Relaxed structures: Fm-3m ScS(100) on Fm-3m PaAs(100)

5 cells of ScS(100) on 4 of PaAs(100), with [031] along [011]; the film is strained by −0.9% and −0.9% in the plane and +0.5% along its normal. The learned potential PET-MAD placed the film on the substrate, for up to three pairs of terminations. DFT then relaxed up to 6 Å on each side of the interface, with the rest of the substrate held and the rest of the film rigid, and the same atoms of each slab alone.

The interface (16 As, 16 Pa, 25 S and 25 Sc atoms), relaxed in r2SCAN+rVV10:
82
Lattice="8.1564 0 0 0 8.1564 0 0 0 35.84" pbc="T T F"
As 0.005 4.049 6.828
As 4.083 4.049 6.828
As 0.005 8.127 6.828
As 4.083 8.127 6.828
Pa 2.049 2.017 7.198
Pa 6.127 2.017 7.198
Pa 2.049 6.095 7.198
Pa 6.127 6.095 7.198
Pa 0.011 0 9.829
Pa 4.089 0 9.829
Pa 0.011 4.078 9.829
Pa 4.089 4.078 9.829
As 2.045 2.04 9.938
As 6.124 2.04 9.938
As 2.045 6.118 9.938
As 6.124 6.118 9.938
As 0.018 0.017 12.678
As 4.095 0.037 12.697
As 0.026 4.114 12.722
As 4.097 4.107 12.728
Pa 2.057 2.069 12.792
Pa 6.145 2.078 12.784
Pa 2.065 6.147 12.756
Pa 6.13 6.147 12.785
Pa 4.168 0.062 15.527
Pa 0.084 0.175 15.486
Pa 4.077 4.141 15.601
Pa 8.155 4.239 15.583
As 6.175 2.168 15.706
As 2.066 6.228 15.658
As 6.138 6.234 15.73
As 2.118 2.129 15.75
S 5.541 0.115 18.5
S 0.636 1.663 18.55
Sc 6.387 2.513 18.451
S 4.025 3.455 18.465
S 7.354 4.896 18.502
Sc 3.072 1.042 18.589
Sc 1.635 4.196 18.631
Sc 4.906 5.843 18.558
S 2.402 6.673 18.715
Sc 8.065 7.321 18.686
Sc 5.597 0.099 21.11
Sc 0.705 1.708 21.134
S 6.427 2.538 21.143
Sc 3.995 3.388 21.091
Sc 7.282 4.966 21.113
S 3.169 0.941 21.186
S 1.556 4.168 21.195
S 4.83 5.809 21.177
Sc 2.375 6.641 21.209
S 8.055 7.427 21.211
S 5.622 0.099 23.79
Sc 3.175 0.915 23.79
S 0.728 1.731 23.79
Sc 6.437 2.546 23.79
S 3.99 3.362 23.79
Sc 1.544 4.178 23.79
S 7.253 4.993 23.79
Sc 4.806 5.809 23.79
S 2.359 6.625 23.79
Sc 8.069 7.44 23.79
S 3.173 0.909 26.336
S 6.436 2.541 26.336
S 1.542 4.172 26.336
S 4.804 5.803 26.336
S 8.067 7.435 26.336
Sc 5.622 0.094 26.424
Sc 0.728 1.725 26.424
Sc 3.991 3.357 26.424
Sc 7.253 4.988 26.424
Sc 2.36 6.619 26.424
Sc 3.176 0.91 28.801
Sc 6.438 2.542 28.801
Sc 1.544 4.173 28.801
Sc 4.807 5.804 28.801
Sc 8.069 7.435 28.801
S 5.622 0.094 29.121
S 0.728 1.726 29.121
S 3.99 3.357 29.121
S 7.253 4.988 29.121
S 2.359 6.619 29.121

The strained slab of Fm-3m ScS(100) alone (25 S and 25 Sc atoms), relaxed in r2SCAN+rVV10:
50
Lattice="8.1564 0 0 0 8.1564 0 0 0 24" pbc="T T F"
S 5.638 0.149 6.63
S 0.744 1.781 6.63
S 4.006 3.412 6.63
S 7.269 5.043 6.63
S 2.375 6.674 6.63
Sc 3.191 0.965 6.972
Sc 6.453 2.596 6.972
Sc 1.56 4.227 6.972
Sc 4.822 5.859 6.972
Sc 8.085 7.49 6.972
Sc 5.637 0.15 9.313
Sc 0.743 1.781 9.313
Sc 4.006 3.412 9.313
Sc 7.268 5.044 9.313
Sc 2.375 6.675 9.313
S 3.19 0.966 9.444
S 6.453 2.597 9.445
S 1.559 4.228 9.444
S 4.822 5.859 9.445
S 8.084 7.491 9.444
S 5.637 0.153 12.004
Sc 3.19 0.969 12.004
S 0.743 1.784 12.004
Sc 6.453 2.6 12.004
S 4.006 3.416 12.004
Sc 1.559 4.231 12.004
S 7.268 5.047 12.004
Sc 4.821 5.862 12.004
S 2.374 6.678 12.004
Sc 8.084 7.494 12.004
Sc 5.638 0.148 14.639
S 3.189 0.963 14.55
Sc 0.744 1.779 14.639
S 6.451 2.595 14.55
Sc 4.006 3.41 14.639
S 1.557 4.226 14.55
Sc 7.269 5.042 14.639
S 4.82 5.857 14.55
Sc 2.375 6.673 14.639
S 8.082 7.488 14.55
Sc 3.191 0.964 17.015
Sc 6.454 2.595 17.015
Sc 1.56 4.226 17.015
Sc 4.822 5.858 17.015
Sc 8.085 7.489 17.015
S 5.637 0.148 17.335
S 0.743 1.779 17.335
S 4.006 3.41 17.335
S 7.268 5.042 17.335
S 2.374 6.673 17.335
